Relaxed structures: amorphous Sn46Si21In18Zn15 oxide

A learned potential made each cell by melting and quenching, and DFT then relaxed it at 0 K.

A cell of the glass, with its volume free (In6O64Si8Sn17Zn5), relaxed in r2SCAN+rVV10:
100
Lattice="10.9413 0 0 0 10.9413 0 0 0 10.9413" pbc="T T T"
O 1.047 6.918 0.148
Sn 10.836 2.69 0.424
Sn 4.351 6.94 0.398
Zn 1.76 8.894 0.512
O 0.004 9.767 0.474
O 8.271 4.074 0.668
O 3.645 5.135 0.899
Sn 1.658 5.348 1.114
O 3.285 2.232 1.211
O 7.774 6.634 1.319
O 5.526 8.226 1.392
O 8.522 9.028 1.394
O 2.774 10.507 1.357
O 9.633 1.706 1.568
Si 10.116 9.153 1.7
Sn 5.082 3.083 1.764
Si 7.82 5.113 1.805
O 2.945 7.825 1.767
Si 2.666 0.977 2.108
O 0.716 3.851 2.074
O 6.288 4.679 2.331
O 6.38 1.663 2.362
O 10.901 7.859 2.379
In 4.221 9.531 2.58
O 1.305 1.431 2.802
In 7.174 8.067 2.815
O 8.921 5.05 2.967
O 10.162 10.122 3.021
O 6.224 10.035 3.12
O 1.92 5.743 3.234
O 3.783 0.769 3.289
Sn 10.345 1.154 3.322
Sn 1.616 7.712 3.473
Si 6.677 0.613 3.553
O 4.415 3.424 3.609
O 8.274 0.614 4.031
Sn 1.118 4.044 4.108
O 2.797 9.178 4.128
O 6.647 6.535 4.272
O 10.35 2.862 4.38
Sn 5.747 4.751 4.448
O 8.48 8.268 4.43
Sn 8.961 4.283 4.735
O 7.183 3.363 4.817
O 5.859 0.881 4.981
Sn 3.957 1.853 4.966
Sn 9.249 9.975 4.978
O 10.888 0.17 5.148
O 10.767 5.239 5.152
O 2.345 3.061 5.294
O 0.88 7.932 5.343
O 4.363 5.558 5.554
O 5.95 8.689 5.717
Sn 7.479 7.356 6.021
In 1.623 9.938 5.952
O 3.366 0.25 6.072
O 8.209 5.418 6.168
O 4.94 2.929 6.37
Zn 6.719 1.949 6.488
Sn 4.858 9.945 6.648
Sn 0.287 6.557 6.697
O 8.291 10.145 6.692
O 9.487 7.734 6.8
Sn 3.659 4.386 6.997
O 1.804 5.157 6.981
O 3.253 8.89 7.334
O 8.312 2.434 7.474
O 0.413 9.944 7.638
O 5.825 0.362 7.724
O 10.912 2.225 7.673
Zn 8.708 4.542 7.802
O 6.784 6.948 7.851
Sn 9.496 9.378 8.074
O 10.373 5.401 8.236
O 1.224 7.461 8.301
Si 9.539 1.782 8.369
O 2.898 3.095 8.425
In 0.947 3.834 8.421
O 4.672 5.253 8.433
Si 2.541 8.362 8.735
Si 6.096 5.836 8.785
O 7.167 4.557 8.932
O 9.575 0.276 9
Si 6.043 0.085 9.369
O 6.624 9.534 9.501
O 3.584 7.517 9.638
O 9.284 8.089 9.58
Zn 0.588 10.797 9.626
Zn 10.754 6.804 9.676
O 2.116 9.599 9.677
O 7.166 1.156 9.829
O 9.406 2.743 9.761
In 3.376 1.908 10.015
O 4.602 0.314 10.051
Sn 7.348 3.029 10.24
O 6.048 6.515 10.282
O 1.242 1.527 10.416
O 0.792 4.264 10.498
In 7.497 8.123 10.682
O 5.417 3.156 10.777

A cell of the glass, with its volume free (In6O61Si7Sn16Zn6), relaxed in r2SCAN+rVV10:
96
Lattice="10.6932 0 0 0 10.6932 0 0 0 10.6932" pbc="T T T"
Zn 3.686 0.806 0.209
O 8.732 5.078 0.274
O 3.267 5.307 0.358
O 8.325 1.423 0.508
O 7.946 8.261 0.583
O 5.519 7.943 0.744
O 10.409 7.079 0.789
Zn 1.404 3.078 0.903
O 0.528 4.746 1.025
O 10.137 9.964 0.987
O 2.668 7.88 1.228
Si 9.91 5.628 1.342
O 6.407 10.411 1.351
O 6.051 5.481 1.54
Sn 4.26 6.604 1.545
Si 6.695 8.828 1.488
O 0.472 1.525 1.711
O 3.178 0.267 2.041
Si 10.44 0.189 2.291
O 7.55 3.297 2.426
In 7.296 1.289 2.485
O 2.614 3.117 2.514
Si 6.505 4.459 2.776
O 9.384 5.743 2.844
Sn 2.644 9.155 2.796
O 7.026 8.343 3.019
O 3.403 5.533 3.053
O 9.15 0.507 3.243
O 5.17 3.654 3.209
O 0.906 10.235 3.244
Sn 2.123 1.37 3.499
O 4.246 8.025 3.493
Si 3.619 3.857 3.607
O 6.907 5.428 4.024
Sn 8.206 6.891 3.974
O 1.675 7.844 4.042
O 9.574 8.415 4.006
O 6.61 0.226 4.327
Zn 8.258 9.796 4.435
O 0.73 2.289 4.53
O 3.609 2.347 4.591
O 2.955 10.461 4.685
Sn 3.111 6.608 4.773
Zn 5.514 8.565 4.949
O 3.319 4.602 5.151
Sn 0.179 7.857 5.403
In 9.799 2.019 5.604
O 7.744 2.463 5.601
O 7.319 8.073 5.558
O 9.38 6.415 5.854
O 1.481 6.473 6.098
O 4.357 7.272 6.121
Sn 6.541 0.874 6.227
O 8.537 0.023 6.347
Si 3.35 10.43 6.257
O 4.988 10.094 6.359
Sn 3.598 3.076 6.489
O 6.338 5.549 6.633
O 5.563 2.587 6.88
In 0.494 4.927 6.909
O 10.323 8.913 6.949
O 9.573 3.652 6.983
Sn 7.315 3.848 7.024
O 2.467 9.313 7
O 3.135 1.13 7.137
O 1.662 3.203 7.13
O 0.058 0.885 7.207
Sn 7.841 7.006 7.217
Si 9.726 10.323 7.448
O 3.812 4.463 7.941
Sn 4.719 6.296 7.888
O 6.615 0.314 8.261
O 8.13 5.265 8.304
O 6.164 7.72 8.27
Sn 1.486 1.754 8.498
Zn 5.503 9.457 8.527
O 7.787 2.848 8.793
O 0.353 5.263 8.941
O 3.238 7.211 8.954
O 8.668 7.534 8.957
Sn 2.449 9.1 8.991
O 9.326 10.247 9.031
Sn 9.44 4.086 9.297
O 5.644 5.373 9.492
O 0.821 8.127 9.476
O 1.415 0.09 9.556
O 4.079 10.05 9.623
O 10.651 2.537 9.655
Sn 6.935 1.402 9.875
In 4.29 3.859 9.978
O 2.657 2.467 10.093
In 7.147 6.472 10.316
Sn 9.727 8.565 10.276
In 1.565 6.335 10.371
Zn 10.085 0.885 10.459
O 5.261 2.101 10.619

A cell of the glass, with its volume free (In8O63Si7Sn16Zn5), relaxed in r2SCAN+rVV10:
99
Lattice="10.8654 0 0 0 10.8654 0 0 0 10.8654" pbc="T T T"
O 2.038 8.425 0.145
O 1.708 3.629 0.174
Si 5.95 9.179 0.292
O 9.501 3.511 0.506
Sn 5.219 5.831 0.494
O 9.034 0.722 0.689
O 2.892 0.807 0.803
O 6.289 7.642 0.798
O 9.582 8.298 0.753
O 6.2 1.961 1.13
O 6.979 5.21 1.236
O 1.089 6.067 1.156
Sn 8.253 6.843 1.219
Zn 2.042 9.909 1.258
Sn 0.241 4.228 1.477
O 5.996 10.064 1.621
In 7.718 3.301 1.666
O 0.423 2.362 2.178
O 9.579 5.407 2.298
O 3.981 5.818 2.295
Sn 5.357 0.848 2.526
Sn 9.956 0.848 2.556
O 0.869 10.652 2.602
In 2.281 1.555 2.704
Sn 2.1 6.584 2.756
O 2.647 8.513 2.839
O 4.148 2.416 3.001
O 9.194 9.867 3.03
O 8.012 7.439 3.112
O 8.757 2.282 3.221
O 1.453 4.715 3.437
O 6.647 3.713 3.462
O 3.873 10.643 3.47
In 4.716 4.355 3.733
O 0.44 7.326 3.862
O 6.717 0.632 4.022
Sn 9.476 6.443 4.034
Si 3.236 9.319 4.173
Sn 7.748 9.559 4.29
In 0.176 9.39 4.353
O 6.025 8.78 4.502
O 1.668 2.282 4.553
O 10.307 0.439 4.832
Sn 7.421 2.41 4.777
Si 1.711 3.872 4.865
O 5.556 6.071 4.879
O 8.768 4.896 5.025
O 3.785 8.059 5.072
O 2.068 9.926 5.138
O 3.252 4.245 5.262
O 8.996 8.051 5.337
Si 5.326 7.608 5.353
Zn 1.886 0.925 5.844
Zn 6.886 5.109 5.839
O 5.994 3.304 5.936
O 0.664 4.149 6.025
O 8.84 2.47 6.241
O 7.931 10.421 6.165
O 3.657 1.253 6.563
Sn 9.575 0.634 6.7
O 0.005 9.005 6.676
Sn 9.746 4.444 6.793
O 10.257 6.41 6.91
O 5.873 7.666 6.897
Si 9.658 7.885 6.89
In 4.163 3.261 7.039
O 0.641 0.654 7.313
O 7.883 5.114 7.447
O 5.069 10.165 7.679
In 6.905 9.416 7.809
O 3.95 5.102 7.906
Si 4.194 0.577 7.969
O 8.618 8.306 8.04
Zn 5.301 6.35 8.126
Sn 1.281 9.783 8.124
O 2.73 8.448 8.434
O 8.855 0.532 8.629
O 2.468 3.041 8.578
O 4.943 1.829 8.685
O 9.776 3.694 8.672
O 2.809 0.217 8.866
O 1.166 5.958 9.16
Sn 8.051 4.834 9.384
O 0.005 9.127 9.438
Sn 2.692 4.834 9.522
O 6.354 5.883 9.618
Sn 9.4 2.064 9.928
O 7.478 3.004 9.932
O 0.288 1.1 10.043
Si 3.249 8.239 9.954
O 7.042 9.573 10.005
Sn 2.078 1.813 10.095
O 3.81 6.705 10.134
Zn 5.555 2.594 10.3
In 9.137 9.873 10.298
O 9.134 6.125 10.382
In 0.19 7.227 10.398
O 4.49 9.174 10.443
O 4.354 4.152 10.675

A cell of the glass, with its volume free (In6O64Si8Sn17Zn5), relaxed in r2SCAN+rVV10:
100
Lattice="10.7416 0 0 0 10.7416 0 0 0 10.7416" pbc="T T T"
O 5.558 4.738 0.028
Sn 9.294 6.681 0.143
O 2.42 10.113 0.066
O 4.656 1.66 0.209
O 0.599 6.26 0.35
O 7.245 7.396 0.418
Sn 4.084 3.546 0.522
O 10.638 3.38 0.644
O 4.283 7.572 0.566
O 5.485 9.986 0.674
O 10.083 8.372 1.027
Si 8.522 0.931 1.103
O 7.241 1.922 1.148
O 2.699 4.785 1.256
Sn 3.704 9.315 1.303
O 8.008 10.178 1.408
Sn 5.642 1.039 1.904
O 9.028 6.02 2.03
Zn 0.972 7.488 1.958
Zn 6.254 7.137 2.131
O 9.584 1.232 2.333
O 4.982 3.115 2.431
Sn 10.582 2.965 2.644
Sn 9.079 9.036 2.622
O 3.88 0.112 2.679
O 2.426 8.901 2.73
O 1.815 2.593 2.895
O 8.64 3.541 3.135
O 6.732 5.258 3.062
Si 8.402 5.155 3.224
Sn 2.411 4.522 3.272
O 0.369 4.769 3.34
O 7.636 7.965 3.37
O 4.291 5.362 3.514
O 5.157 8.153 3.465
O 6.565 0.74 3.641
Si 5.491 4.266 3.551
O 10.629 8.098 3.625
O 1.915 6.506 3.66
Si 2.77 10.231 3.874
O 1.266 0.168 3.961
In 8.543 1.482 4.341
O 9.233 10.191 4.317
In 3.581 7.32 4.515
O 8.926 5.785 4.645
Sn 0.114 6.313 4.732
O 10.403 2.459 4.839
O 5.808 3.49 4.921
Sn 6.606 8.32 5.033
O 3.572 0.468 5.134
O 2.863 3.719 5.07
O 2.408 9.069 5.15
In 1.747 1.893 5.178
Sn 0.218 9.49 5.166
In 5.591 1.111 5.432
O 6.523 6.412 6.018
O 7.554 1.961 6.086
O 4.805 8.327 6.114
O 0.189 7.764 6.209
O 6.648 10.106 6.185
O 8.271 8.329 6.286
O 0.667 5.238 6.359
O 3.216 6.322 6.362
O 0.327 0.188 6.533
Zn 3.514 9.67 6.687
In 10.268 3.523 6.754
Sn 6.54 3.497 6.934
Sn 2.648 4.462 6.987
O 8.361 4.545 7.01
O 1.6 2.753 7.128
O 5.118 1.986 7.261
Sn 4.993 6.568 7.315
Sn 8.198 6.568 7.368
O 4.748 4.54 7.481
Si 7.486 9.601 7.551
Si 10.234 0.406 7.933
O 8.919 10.225 7.939
O 9.695 1.94 8.009
Zn 0.689 6.974 7.978
O 3.2 10.548 8.345
O 7.239 8.173 8.384
O 6.667 5.804 8.64
O 2.158 5.665 8.763
O 9.6 6.857 8.828
O 4.606 7.794 8.805
O 6.377 10.289 8.803
O 10.571 4.207 8.905
O 1.772 8.379 8.896
In 4.866 0.984 9.005
O 7.056 3.186 9.024
O 0.568 0.021 9.077
Si 1.944 9.945 9.281
Sn 9.257 3.014 9.778
O 2.773 3.244 9.816
Si 6.811 4.654 9.78
Zn 3.046 7.122 9.792
Sn 6.068 8.543 10.015
Sn 1.279 4.508 10.308
O 9.18 1.164 10.407
O 8.298 4.782 10.476

A cell of the glass, with its volume free (In6O65Si8Sn17Zn6), relaxed in r2SCAN+rVV10:
102
Lattice="10.8827 0 0 0 10.8827 0 0 0 10.8827" pbc="T T T"
Si 10.304 0.558 0.066
O 2.349 4.731 0.092
O 10.616 9.87 0.392
O 10.522 3.667 0.549
O 8.642 8.165 0.602
Sn 3.946 3.024 0.667
Si 5.761 5.752 1.025
Zn 7.44 9.563 1.068
O 4.668 6.97 1.157
O 7.139 0.548 1.253
O 7.689 3.09 1.43
O 4.003 9.294 1.413
O 10.312 1.301 1.54
O 2.343 0.329 1.612
O 4.919 4.502 1.687
Sn 1.207 4.621 1.736
Sn 9.049 6.652 1.757
O 4.777 1.684 1.936
O 7.053 6.095 2.002
O 2.419 3.032 2.111
Sn 9.452 3.117 2.344
O 1.472 8.342 2.281
O 10.173 5.142 2.545
Zn 4.099 10.851 2.564
Sn 3.31 7.759 2.666
Sn 1.157 1.221 2.816
Sn 6.59 1.875 2.799
O 2.427 5.778 2.776
O 7.062 8.833 2.88
O 9.847 7.922 3.057
Si 0.3 8.781 3.297
O 0.241 2.918 3.461
O 0.209 10.42 3.519
O 8.418 2.172 3.818
In 3.953 4.61 3.802
O 6.096 0.218 3.862
O 4.517 6.742 3.919
In 6.515 7.048 3.925
O 5.853 3.355 3.972
O 3.635 9.44 3.956
Si 7.094 9.845 4.165
O 7.929 5.835 4.56
O 2.005 1.024 4.719
O 8.532 10.214 4.725
O 0.804 8.422 4.846
O 2.554 3.499 5.224
Zn 0.584 3.643 5.314
O 6.28 8.855 5.255
O 2.224 6.099 5.405
In 9.144 1.1 5.546
O 4.469 1.675 5.527
Zn 1.079 10.282 5.477
Si 2.918 1.981 5.695
O 4.981 4.903 5.78
Sn 4.42 9.407 5.763
O 10.419 5.102 5.893
Sn 5.981 3.014 5.953
Sn 0.493 6.845 6.003
O 10.505 2.396 6.444
Sn 8.513 5.658 6.398
O 7.24 1.27 6.531
O 9.531 7.446 6.463
O 2.635 9.893 6.617
O 7.552 3.919 6.823
Sn 3.602 5.873 6.762
O 10.555 10.671 6.792
O 4.187 7.807 7.044
O 5.181 10.675 7.198
O 2.558 1.66 7.312
Zn 9.418 9.178 7.277
Si 6.777 0.101 7.606
O 7.668 9.713 7.713
O 5.174 3.014 7.816
O 1.376 7.211 7.8
In 0.494 1.348 7.967
O 7.516 6.169 8.082
Sn 2.664 8.769 8.244
O 2.995 4.944 8.34
Sn 4.339 1.297 8.529
In 6.596 4.351 8.848
O 6.372 0.845 9.044
O 10.847 4.79 9.067
O 9.73 8.442 9.09
O 1.221 9.542 9.368
O 3.778 10.159 9.416
Sn 1.655 5.903 9.481
O 8.476 3.444 9.62
O 3.27 7.444 9.646
In 7.922 7.461 9.634
O 0.617 1.179 9.997
O 8.962 0.753 10.095
O 3.261 1.84 10.096
Si 9.721 4.402 10.165
Si 0.035 8.675 10.159
O 6.463 8.873 10.264
O 5.731 3.007 10.406
O 6.177 5.788 10.353
Zn 2.285 0.089 10.615
Sn 7.38 1.843 10.6
Sn 4.618 8.512 10.629
O 0.627 7.237 10.683
O 9.009 5.725 10.788

A cell of the glass, with its volume free (In6O62Si8Sn16Zn5), relaxed in r2SCAN+rVV10:
97
Lattice="10.7845 0 0 0 10.7845 0 0 0 10.7845" pbc="T T T"
O 0.505 4.235 0.248
Zn 9.722 5.323 0.449
O 7.871 5.676 0.388
O 1.985 0.888 0.483
O 2.986 3.507 0.49
O 4.53 9.544 0.63
Si 0.047 8.432 0.733
O 0.175 6.8 0.833
Zn 3.891 7.839 0.751
O 5.493 4.112 0.996
O 2.983 6.224 1.044
Si 7.137 7.02 1.018
Sn 1.28 2.599 1.195
Sn 8.833 0.975 1.425
O 9.448 9.011 1.358
O 7.791 2.656 1.528
O 1.386 8.998 1.531
O 5.593 6.775 1.58
Si 6.515 3.426 2.09
In 3.661 4.636 2.187
O 10.422 2.456 2.341
O 7.764 7.31 2.572
O 7.384 10.656 2.709
O 2.389 3.158 2.882
O 9.855 0.077 2.975
O 5.562 2.418 2.95
O 6.995 4.629 3.126
Sn 8.714 9.06 3.217
Sn 1.311 9.529 3.402
Sn 6.053 6.461 3.577
O 4.471 10.395 3.569
O 1.607 0.654 3.809
Sn 6.016 0.78 3.95
O 4.272 5.583 3.916
Sn 10.506 1.582 4.156
O 2.868 8.437 4.154
O 10.533 8.683 4.209
O 1.248 5.629 4.395
O 5.518 8.143 4.491
In 2.922 2.242 4.625
Si 4.286 9.173 4.597
O 8.743 2.409 4.785
Zn 7.986 4.376 4.825
O 8.1 8.634 5.046
O 0.741 3.059 5.054
Si 0.435 4.628 5.326
In 2.813 6.482 5.343
O 4.711 1.595 5.373
O 6.787 5.994 5.436
O 7.091 0.594 5.621
O 9.645 5.032 5.579
O 10.558 0.429 5.858
Si 7.84 1.946 6.117
O 3.379 3.923 6.097
Zn 9.72 9.309 6.109
O 4.274 9.588 6.172
O 6.924 3.311 6.26
O 2.244 1.359 6.567
Sn 7.189 7.718 6.593
In 5.33 4.661 6.655
O 4.365 6.517 6.717
O 0.885 4.774 6.931
O 10.37 7.626 6.933
O 2.19 7.95 6.865
Si 0.798 0.767 7.102
In 4.458 0.673 7.215
O 8.709 1.606 7.422
O 8.306 9.157 7.534
Sn 2.209 3.34 7.643
Sn 9.865 5.799 7.567
O 7.929 6.257 7.828
Sn 3.91 8.193 7.862
O 0.806 10.219 7.923
O 0.489 2.135 8.077
O 5.88 8.24 8.073
Sn 0.876 8.272 8.377
O 6.18 0.457 8.54
O 3.692 2.251 8.568
O 3.593 10.147 8.662
O 5.596 4.615 8.771
O 9.33 4.371 8.944
O 2.802 4.701 9.016
O 0.334 6.371 9.042
Sn 9.409 2.409 9.063
In 7.283 9.422 9.234
Zn 7.393 4.969 9.337
O 2.702 7.636 9.501
O 7.399 2.689 9.595
Si 6.588 1.322 9.856
Sn 4.433 3.57 9.973
O 0.014 8.956 10.01
Sn 1.72 5.803 10.367
Sn 3.6 0.158 10.499
O 7.599 0.29 10.642
O 5.155 1.624 10.633
O 10.075 1.558 10.704
O 7.149 8.165 10.749
